Relaxed structures from a DFT study of Cr on Ga's site at the threading mixed (a+c) dislocation in GaN (P63mc)

They can include metastable forms and reference structures, such as a clean host or a free molecule. Learned potentials proposed many of the starting structures, and made any amorphous part.

The defect in the dipole's cell (CrGa335N336, charge +1, net moment 2 μB), relaxed in r2SCAN:
672
Lattice="19.2073 -19.3712 2.4399 18.9034 19.3712 -3.2153 0 0 10.3674" pbc="T T T"
N 16.957 11.994 -1.872
N 21.715 9.215 -1.774
N 20.17 11.987 -1.76
N 23.339 11.994 -1.793
N 15.48 14.84 -1.825
N 18.723 14.774 -1.664
Ga 13.68 10.158 -1.556
N 21.919 14.764 -1.64
Ga 28.062 7.437 -1.482
N 17.433 17.584 -1.451
Ga 26.459 10.158 -1.363
N 20.618 17.539 -1.437
Ga 16.897 10.115 -1.279
Ga 15.343 12.939 -1.325
Ga 24.923 7.425 -1.192
Ga 20.119 10.134 -1.15
Ga 23.305 10.159 -1.177
Ga 24.942 12.913 -1.184
Ga 26.636 4.722 -1.11
Ga 18.552 7.35 -1.142
Ga 21.764 7.389 -1.083
Ga 18.576 12.9 -1.133
Ga 21.777 12.907 -1.091
Ga 17.154 15.704 -1.007
Ga 20.341 4.614 -0.911
Ga 23.52 4.65 -0.934
Ga 20.359 15.673 -0.943
Ga 28.569 2.087 -0.805
Ga 32.144 1.324 -0.706
Ga 25.449 1.914 -0.694
Ga 19.076 18.455 -0.72
Ga 35.308 0.983 -0.648
Ga 19.141 1.824 -0.622
Ga 22.298 1.868 -0.63
Ga 27.354 -0.808 -0.351
Ga 21.058 -0.925 -0.294
Ga 24.217 -0.889 -0.324
N 7.075 4.64 -0.283
N 32.499 4.769 -0.295
Ga 12.848 0.54 -0.127
Ga 34.146 3.815 -0.114
N 10.35 4.575 -0.114
N 8.861 7.395 -0.065
Ga 26.211 -3.637 0.018
Ga 9.878 0.841 0.029
Ga 3.559 0.919 0.046
Ga 6.726 0.912 0.036
N 31.321 -4.394 0.121
N 10.525 10.207 0.096
Ga 29.481 -3.568 0.226
N 12.119 7.323 0.217
Ga 16.793 -3.796 0.32
Ga 5.439 3.694 0.26
Ga 8.65 3.663 0.329
N 13.715 4.408 0.4
N 29.717 4.673 0.358
N 13.725 10.177 0.417
Ga 7.209 6.467 0.452
N 28.025 7.426 0.457
Ga 11.925 3.574 0.555
Ga 10.428 6.41 0.637
N 15.332 7.281 0.588
N 26.424 10.166 0.581
N 15.375 12.969 0.643
Ga 31.276 -6.303 0.722
N 12.201 -4.769 0.729
N 16.92 10.123 0.687
Ga 15.399 -6.581 0.84
N 26.634 4.678 0.833
N 18.572 7.33 0.822
N 24.913 7.41 0.755
N 20.121 10.135 0.807
N 23.288 10.163 0.773
N 18.574 12.918 0.827
N 24.9 12.939 0.764
N 10.644 -7.438 0.891
Cr 31.258 3.729 0.887
N 17.135 4.504 0.928
Ga 29.659 6.54 0.901
N 21.771 7.374 0.871
Ga 12.083 9.201 0.863
N 21.753 12.927 0.862
N 33.469 -1.66 0.976
N 20.372 4.581 1.049
N 23.54 4.621 1.018
Ga 13.675 6.286 1.014
N 17.132 15.73 0.953
N 20.323 15.705 1.014
Ga 13.847 -9.262 1.085
Ga 28.037 9.251 1.069
Ga 13.701 12.045 1.069
N 7.553 -7.393 1.24
Ga 13.844 -4.059 1.189
Ga 33.114 -3.58 1.209
N 32.003 1.809 1.167
N 28.612 1.972 1.154
Ga 15.281 9.169 1.186
N 19.037 18.495 1.233
Ga 12.276 -6.579 1.341
N 9.223 -4.666 1.268
N 35.273 1.048 1.319
N 19.17 1.78 1.337
N 22.332 1.834 1.327
N 25.483 1.873 1.265
Ga 26.524 6.526 1.331
Ga 24.889 9.246 1.347
Ga 16.938 11.979 1.345
N 30.321 -0.574 1.386
N 16.013 1.634 1.353
Ga 28.232 3.82 1.428
Ga 16.957 6.399 1.403
Ga 18.515 9.198 1.402
Ga 23.344 11.991 1.44
Ga 15.457 14.796 1.39
Ga 10.697 -9.237 1.513
N 6.157 -4.609 1.494
Ga 20.197 6.451 1.549
Ga 23.382 6.48 1.524
Ga 21.723 9.225 1.455
Ga 20.161 11.976 1.465
N 11.198 -1.984 1.563
N 24.248 -0.924 1.632
N 27.375 -0.855 1.604
Ga 15.614 3.506 1.59
Ga 18.705 14.744 1.557
Ga 21.904 14.746 1.589
N 8.053 -1.85 1.681
N 14.763 -1.366 1.704
N 17.907 -1.057 1.724
N 21.086 -0.964 1.663
Ga 35.131 -0.843 1.735
Ga 18.817 3.653 1.745
Ga 25.151 3.735 1.687
Ga 9.165 -6.503 1.783
N 4.889 -1.832 1.755
N 12.831 0.57 1.803
Ga 22.006 3.7 1.771
N 34.154 3.908 1.833
Ga 17.433 17.535 1.773
Ga 20.6 17.513 1.79
Ga 10.828 -3.821 1.85
N 23.038 -3.711 1.944
Ga 32.059 -0.832 1.925
N 19.878 -3.748 2.022
N 26.243 -3.676 1.98
N 3.577 0.943 2.002
N 6.748 0.939 1.99
N 9.892 0.883 1.98
Ga 23.957 0.95 2.047
Ga 27.11 1.024 1.99
Ga 30.252 1.3 1.968
N 23.062 -14.725 2.121
Ga 7.764 -3.708 2.133
Ga 17.671 0.829 2.105
Ga 20.804 0.911 2.079
Ga 33.776 2.063 2.097
N 19.89 -14.719 2.191
N 21.627 -6.485 2.19
N 24.82 -6.46 2.169
N 29.499 -3.556 2.166
Ga 14.653 0.577 2.249
N 5.465 3.719 2.218
N 21.629 -11.979 2.271
N 24.827 -11.969 2.25
N 23.272 -9.225 2.261
N 26.489 -9.199 2.318
N 28.06 -6.402 2.319
N 16.773 -3.88 2.257
Ga 4.629 -3.692 2.25
Ga 29.006 -1.694 2.345
N 8.682 3.698 2.291
N 16.769 -14.647 2.389
N 18.475 -11.962 2.438
N 20.097 -9.243 2.363
N 18.477 -6.534 2.376
Ga 19.557 -1.882 2.44
Ga 22.716 -1.841 2.383
Ga 25.873 -1.799 2.373
Ga 12.876 -1.399 2.405
Ga 9.702 -1.003 2.384
Ga 6.516 -0.931 2.448
N 7.233 6.487 2.412
Ga 19.593 -18.45 2.517
Ga 16.392 -2.033 2.533
Ga 3.342 -0.924 2.484
N 11.959 3.596 2.514
N 16.939 -9.251 2.628
N 31.078 4.054 2.551
N 10.464 6.43 2.604
Ga 21.469 -15.684 2.721
N 31.345 -6.297 2.701
Ga 21.494 -4.621 2.69
Ga 24.668 -4.587 2.664
Ga 11.56 1.699 2.713
Ga 2.029 1.848 2.728
Ga 5.204 1.85 2.707
Ga 8.38 1.817 2.722
Ga 18.327 -15.671 2.834
N 15.328 -11.934 2.771
Ga 23.239 -7.372 2.843
N 15.341 -6.556 2.778
Ga 27.924 -4.505 2.787
N 29.555 6.572 2.842
N 12.119 9.197 2.836
Ga 20.062 -12.916 2.943
Ga 23.222 -12.908 2.851
Ga 21.699 -10.152 2.939
Ga 24.875 -10.127 2.91
Ga 26.442 -7.331 2.897
Ga 18.391 -4.679 2.86
Ga 7.097 4.612 2.939
Ga 32.765 4.825 2.885
Ga 28.085 -10.116 3.034
N 13.786 -9.237 3.025
Ga 20.092 -7.406 2.953
N 13.726 -3.778 3.006
N 13.737 6.298 2.992
N 27.975 9.25 3.012
N 13.72 12.063 3.042
Ga 18.556 -10.155 3.124
Ga 29.678 -7.279 3.136
Ga 10.358 4.53 3.098
Ga 16.938 -12.872 3.187
N 12.204 -11.892 3.227
Ga 16.971 -7.432 3.241
N 33.116 -3.525 3.175
Ga 8.851 7.377 3.151
N 15.31 9.17 3.158
N 12.213 -6.526 3.28
Ga 15.318 -4.716 3.333
N 26.462 6.488 3.276
N 24.857 9.231 3.294
Ga 10.49 10.189 3.308
N 16.956 11.995 3.312
Ga 31.389 -4.451 3.37
N 28.128 3.756 3.364
N 16.983 6.379 3.369
Ga 12.081 7.295 3.427
N 18.528 9.195 3.363
N 21.715 9.215 3.409
N 20.171 11.985 3.423
N 23.339 11.994 3.391
N 15.474 14.845 3.363
Ga 15.414 -10.136 3.458
N 10.64 -9.209 3.453
N 15.543 3.521 3.526
N 20.187 6.428 3.506
N 23.347 6.448 3.475
N 18.725 14.77 3.519
N 21.92 14.763 3.544
Ga 13.817 -12.818 3.612
N 25.084 3.682 3.634
Ga 13.757 4.417 3.638
Ga 29.645 4.842 3.613
Ga 13.681 10.158 3.629
Ga 13.84 -7.438 3.678
N 9.105 -6.464 3.726
N 35.105 -0.811 3.683
N 18.774 3.623 3.703
N 21.956 3.657 3.725
Ga 28.042 7.472 3.701
N 20.623 17.537 3.747
N 17.446 17.574 3.731
N 10.733 -3.739 3.785
N 32.086 -0.576 3.792
Ga 15.298 7.287 3.799
Ga 26.453 10.168 3.82
Ga 12.268 -10.104 3.888
N 27.087 0.982 3.946
N 30.286 1.363 3.907
Ga 16.897 10.116 3.904
Ga 15.341 12.943 3.858
Ga 12.349 -4.724 3.975
N 20.755 0.863 4.032
N 23.908 0.898 4.002
N 33.809 2.099 4.043
Ga 18.552 7.35 4.042
Ga 24.919 7.427 3.992
Ga 20.119 10.133 4.034
Ga 23.303 10.159 4.006
Ga 24.939 12.917 3.999
Ga 10.708 -7.414 4.135
N 7.698 -3.66 4.078
N 17.623 0.791 4.054
Ga 17.087 4.555 4.141
Ga 26.622 4.72 4.076
Ga 21.763 7.389 4.1
Ga 18.576 12.898 4.051
Ga 21.777 12.907 4.092
N 4.579 -3.655 4.202
Ga 33.487 -1.731 4.226
N 14.616 0.551 4.182
Ga 17.155 15.699 4.175
Ga 20.36 15.672 4.241
N 22.668 -1.891 4.337
N 25.833 -1.847 4.327
N 28.969 -1.748 4.289
N 12.823 -1.325 4.341
N 9.643 -0.952 4.343
Ga 20.34 4.614 4.272
Ga 23.516 4.65 4.251
N 19.508 -1.935 4.394
N 3.292 -0.884 4.438
N 6.458 -0.885 4.403
Ga 28.587 2.102 4.385
N 19.595 -18.415 4.475
Ga 7.582 -7.394 4.478
Ga 9.253 -4.69 4.511
N 16.391 -2.109 4.484
Ga 35.319 0.984 4.532
Ga 32.182 1.277 4.544
Ga 25.453 1.916 4.496
Ga 19.082 18.453 4.463
N 21.447 -4.66 4.642
N 24.646 -4.618 4.624
Ga 15.987 1.712 4.575
Ga 19.142 1.825 4.562
Ga 22.3 1.868 4.555
N 21.488 -15.662 4.674
Ga 6.153 -4.626 4.729
Ga 30.299 -0.509 4.684
N 11.497 1.783 4.671
N 1.984 1.887 4.681
N 5.16 1.889 4.662
N 8.34 1.865 4.679
N 18.338 -15.638 4.783
N 23.233 -12.892 4.806
N 23.222 -7.386 4.798
N 18.318 -4.732 4.805
N 27.925 -4.548 4.758
Ga 11.147 -2.07 4.796
Ga 27.351 -0.805 4.841
N 32.584 4.804 4.816
N 20.058 -12.899 4.893
N 21.687 -10.149 4.89
N 24.883 -10.123 4.868
N 20.05 -7.423 4.9
N 26.45 -7.343 4.86
Ga 8.023 -1.883 4.907
Ga 14.734 -1.282 4.941
Ga 17.885 -0.994 4.945
Ga 21.059 -0.924 4.89
Ga 24.217 -0.889 4.861
N 7.076 4.64 4.901
N 28.111 -10.113 4.999
Ga 4.864 -1.856 4.983
N 16.92 -12.842 5.13
N 18.525 -10.151 5.069
N 29.719 -7.289 5.11
Ga 12.848 0.539 5.056
Ga 34.175 3.795 5.069
N 10.351 4.574 5.069
N 8.861 7.395 5.118
Ga 18.059 -17.496 5.234
N 16.908 -7.453 5.183
Ga 23.012 -3.677 5.171
Ga 26.214 -3.635 5.202
Ga 9.878 0.841 5.212
Ga 3.56 0.918 5.229
Ga 6.727 0.911 5.219
N 15.203 -4.802 5.27
N 31.323 -4.396 5.308
Ga 19.866 -3.705 5.254
N 10.525 10.207 5.279
Ga 19.955 -14.753 5.424
Ga 23.104 -14.752 5.35
N 15.372 -10.123 5.398
Ga 21.628 -6.458 5.422
Ga 24.803 -6.433 5.396
Ga 29.494 -3.576 5.423
Ga 5.441 3.694 5.444
N 12.12 7.323 5.401
Ga 21.665 -11.989 5.504
Ga 24.84 -11.979 5.476
Ga 23.279 -9.215 5.49
Ga 26.475 -9.195 5.54
Ga 28.023 -6.386 5.538
Ga 16.795 -3.793 5.503
Ga 8.651 3.663 5.512
N 29.577 4.812 5.518
Ga 16.882 -14.685 5.632
N 13.79 -12.751 5.552
Ga 20.128 -9.231 5.599
N 13.768 -7.464 5.618
Ga 18.503 -6.498 5.617
N 13.715 4.408 5.584
Ga 7.21 6.467 5.635
N 27.999 7.469 5.643
N 13.724 10.178 5.601
Ga 18.54 -11.973 5.677
Ga 11.925 3.574 5.739
N 12.206 -10.112 5.828
Ga 10.428 6.41 5.821
N 15.332 7.282 5.772
N 26.413 10.182 5.765
N 15.376 12.968 5.826
Ga 17 -9.242 5.869
Ga 31.278 -6.304 5.91
N 12.203 -4.762 5.913
Ga 31.228 4.103 5.932
N 24.903 7.417 5.937
N 16.92 10.123 5.87
N 24.897 12.945 5.948
Ga 15.435 -11.92 6.009
Ga 15.402 -6.574 6.022
N 26.614 4.689 6.018
N 18.571 7.33 6.005
Ga 12.083 9.201 6.047
N 20.119 10.135 5.991
N 23.284 10.166 5.957
N 18.573 12.919 6.011
N 21.751 12.929 6.046
N 10.643 -7.426 6.074
N 17.134 4.504 6.111
Ga 29.624 6.624 6.128
N 21.768 7.375 6.055
N 17.132 15.73 6.136
N 33.476 -1.657 6.173
N 20.37 4.581 6.233
N 23.534 4.623 6.202
Ga 13.674 6.286 6.198
N 20.322 15.705 6.197
Ga 13.851 -9.248 6.267
N 28.639 2.022 6.331
Ga 28.025 9.28 6.262
Ga 13.699 12.048 6.252
N 7.551 -7.386 6.422
Ga 13.846 -4.051 6.373
Ga 33.121 -3.545 6.419
Ga 15.28 9.17 6.369
N 19.034 18.494 6.417
Ga 12.283 -11.895 6.473
Ga 12.277 -6.572 6.524
N 9.223 -4.662 6.451
N 35.338 1.034 6.492
N 32.218 1.341 6.476
N 16.014 1.634 6.537
N 19.172 1.78 6.521
N 22.336 1.835 6.511
N 25.494 1.877 6.451
Ga 26.511 6.537 6.515
Ga 24.884 9.251 6.532
Ga 16.938 11.978 6.528
N 30.292 -0.543 6.597
Ga 28.214 3.853 6.635
Ga 16.956 6.399 6.587
Ga 18.514 9.198 6.585
Ga 21.721 9.226 6.639
Ga 20.16 11.977 6.649
Ga 23.342 11.993 6.624
Ga 15.458 14.794 6.571
Ga 10.693 -9.223 6.696
N 6.157 -4.607 6.677
N 11.198 -1.981 6.747
Ga 20.195 6.451 6.733
Ga 23.378 6.482 6.709
Ga 18.704 14.745 6.74
N 21.087 -0.964 6.847
N 24.247 -0.924 6.816
N 27.374 -0.853 6.789
Ga 15.614 3.506 6.774
Ga 21.902 14.747 6.773
N 4.89 -1.832 6.939
N 8.053 -1.848 6.865
N 14.762 -1.367 6.887
N 17.907 -1.057 6.907
Ga 35.143 -0.85 6.912
Ga 18.816 3.653 6.929
Ga 25.144 3.738 6.873
Ga 9.162 -6.498 6.967
Ga 10.828 -3.818 7.034
Ga 32.112 -0.577 7.042
N 12.832 0.571 6.986
Ga 22.003 3.7 6.955
N 34.142 3.873 7.002
Ga 17.426 17.537 6.955
Ga 20.598 17.514 6.973
N 23.038 -3.711 7.128
N 18.027 -17.453 7.186
N 19.88 -3.747 7.205
N 26.245 -3.674 7.164
N 3.584 0.943 7.185
N 6.751 0.94 7.174
N 9.893 0.884 7.164
Ga 23.965 0.95 7.23
Ga 27.144 1.033 7.162
Ga 30.329 1.456 7.171
N 23.065 -14.725 7.305
Ga 7.764 -3.706 7.316
Ga 17.672 0.829 7.289
Ga 20.806 0.911 7.263
Ga 33.84 2.024 7.291
N 19.896 -14.719 7.374
N 24.828 -11.969 7.434
N 23.273 -9.224 7.444
N 21.629 -6.485 7.373
N 24.821 -6.459 7.353
N 16.775 -3.879 7.44
Ga 4.629 -3.691 7.434
N 29.509 -3.565 7.363
Ga 14.653 0.577 7.433
N 5.465 3.719 7.402
N 21.632 -11.978 7.454
N 20.099 -9.242 7.546
N 26.489 -9.199 7.501
N 28.06 -6.402 7.502
Ga 29.033 -1.679 7.518
N 8.682 3.699 7.475
N 16.785 -14.647 7.573
N 18.48 -11.961 7.621
N 18.48 -6.532 7.56
Ga 19.557 -1.882 7.624
Ga 22.717 -1.84 7.566
Ga 25.877 -1.793 7.557
Ga 12.875 -1.396 7.589
Ga 9.702 -1.001 7.567
Ga 6.517 -0.93 7.631
N 7.232 6.488 7.595
Ga 19.596 -18.449 7.699
Ga 16.392 -2.033 7.717
Ga 3.344 -0.924 7.667
N 11.959 3.597 7.697
N 31.107 3.729 7.733
N 16.946 -9.246 7.811
Ga 24.669 -4.585 7.847
N 10.464 6.43 7.788
Ga 21.473 -15.684 7.905
N 31.344 -6.295 7.886
Ga 21.495 -4.621 7.873
Ga 11.561 1.7 7.896
Ga 2.037 1.847 7.912
Ga 5.207 1.85 7.891
Ga 8.381 1.818 7.906
Ga 18.338 -15.672 8.023
Ga 23.224 -12.908 8.035
N 15.347 -11.921 7.954
Ga 23.24 -7.371 8.027
N 15.344 -6.554 7.961
Ga 18.392 -4.678 8.045
Ga 27.923 -4.504 7.971
N 12.119 9.197 8.019
Ga 20.066 -12.915 8.128
Ga 21.7 -10.151 8.123
Ga 24.876 -10.127 8.094
Ga 20.093 -7.405 8.137
Ga 26.442 -7.331 8.081
Ga 7.097 4.613 8.123
Ga 32.685 4.689 8.113
N 29.571 6.508 8.063
Ga 28.085 -10.116 8.217
N 13.793 -9.232 8.208
N 13.728 -3.777 8.192
N 13.737 6.298 8.176
N 27.981 9.23 8.202
N 13.72 12.064 8.225
Ga 18.559 -10.154 8.309
Ga 29.678 -7.278 8.319
Ga 10.358 4.53 8.282
Ga 8.851 7.377 8.335
N 15.311 9.171 8.341
Ga 16.948 -12.873 8.374
N 12.213 -11.889 8.415
Ga 16.974 -7.429 8.426
N 33.116 -3.527 8.376
N 12.216 -6.523 8.463
Ga 15.319 -4.715 8.516
Ga 31.369 -4.437 8.538
N 26.461 6.488 8.458
N 18.529 9.195 8.547
N 24.858 9.231 8.478
Ga 10.49 10.189 8.491
Ga 15.423 -10.127 8.647
N 10.641 -9.203 8.637
N 28.143 3.768 8.575
N 16.983 6.38 8.553
Ga 12.081 7.295 8.61
N 15.543 3.521 8.709
N 20.187 6.428 8.69
N 23.348 6.449 8.659
Ga 13.849 -12.782 8.809
N 25.089 3.685 8.821
Ga 13.757 4.417 8.822
Ga 29.788 4.709 8.77
Ga 13.843 -7.434 8.862
N 9.105 -6.462 8.91
N 35.098 -0.813 8.866
N 18.774 3.623 8.887
N 21.958 3.658 8.91
N 10.734 -3.737 8.969
N 32.089 -0.546 8.984
Ga 15.298 7.287 8.983
Ga 12.273 -10.093 9.07
N 27.072 0.974 9.121
N 30.238 1.322 9.095
Ga 12.35 -4.722 9.158
N 17.623 0.79 9.238
N 20.753 0.862 9.216
N 23.903 0.897 9.185
N 33.824 2.103 9.239
Ga 10.71 -7.409 9.319
N 7.698 -3.659 9.262
Ga 17.087 4.555 9.324
N 4.577 -3.653 9.386
Ga 33.46 -1.729 9.368
N 14.616 0.55 9.366
N 22.667 -1.891 9.521
N 25.832 -1.849 9.513
N 28.967 -1.767 9.48
N 12.822 -1.324 9.525
N 9.642 -0.951 9.527
N 19.507 -1.937 9.579
N 3.29 -0.883 9.621
N 6.457 -0.884 9.587
N 19.616 -18.418 9.656
Ga 7.578 -7.384 9.665
Ga 9.253 -4.687 9.695
N 16.39 -2.111 9.668
N 21.445 -4.662 9.826
N 24.644 -4.62 9.807
Ga 30.316 -0.527 9.805
Ga 15.987 1.711 9.759
N 5.159 1.89 9.846
N 21.489 -15.661 9.859
Ga 6.152 -4.622 9.913
N 27.918 -4.554 9.94
N 11.497 1.783 9.855
N 1.983 1.887 9.866
N 8.339 1.865 9.863
N 18.339 -15.642 9.971
N 23.232 -12.891 9.99
N 23.221 -7.387 9.982
N 26.448 -7.345 10.044
N 18.315 -4.737 9.99
Ga 11.146 -2.069 9.98
N 20.056 -12.9 10.077
N 21.684 -10.15 10.074
N 24.882 -10.123 10.051
N 20.047 -7.426 10.085
Ga 8.022 -1.882 10.091
Ga 14.733 -1.283 10.125
Ga 17.884 -0.995 10.129
N 28.111 -10.113 10.183
Ga 4.863 -1.854 10.167
N 16.913 -12.857 10.314
N 18.52 -10.158 10.253
N 29.718 -7.289 10.293
Ga 18.083 -17.503 10.419
N 16.902 -7.465 10.368
Ga 19.863 -3.708 10.438
Ga 23.011 -3.678 10.354
Ga 23.103 -14.752 10.534
N 15.201 -4.809 10.454
Ga 19.952 -14.754 10.609
N 15.361 -10.155 10.587
Ga 21.625 -6.46 10.606
Ga 24.801 -6.434 10.579
N 13.773 -12.849 10.75
Ga 21.663 -11.989 10.687
Ga 24.839 -11.979 10.66
Ga 23.277 -9.215 10.674
Ga 26.474 -9.196 10.724
Ga 28.021 -6.387 10.721
Ga 16.858 -14.702 10.811
Ga 20.123 -9.234 10.783
N 13.766 -7.476 10.803
Ga 18.498 -6.505 10.801
Ga 18.531 -11.981 10.861
N 12.208 -10.138 11.009
Ga 16.989 -9.259 11.054
Ga 15.41 -11.964 11.198
Ga 12.286 -11.926 11.66
N 18.024 -17.457 12.376
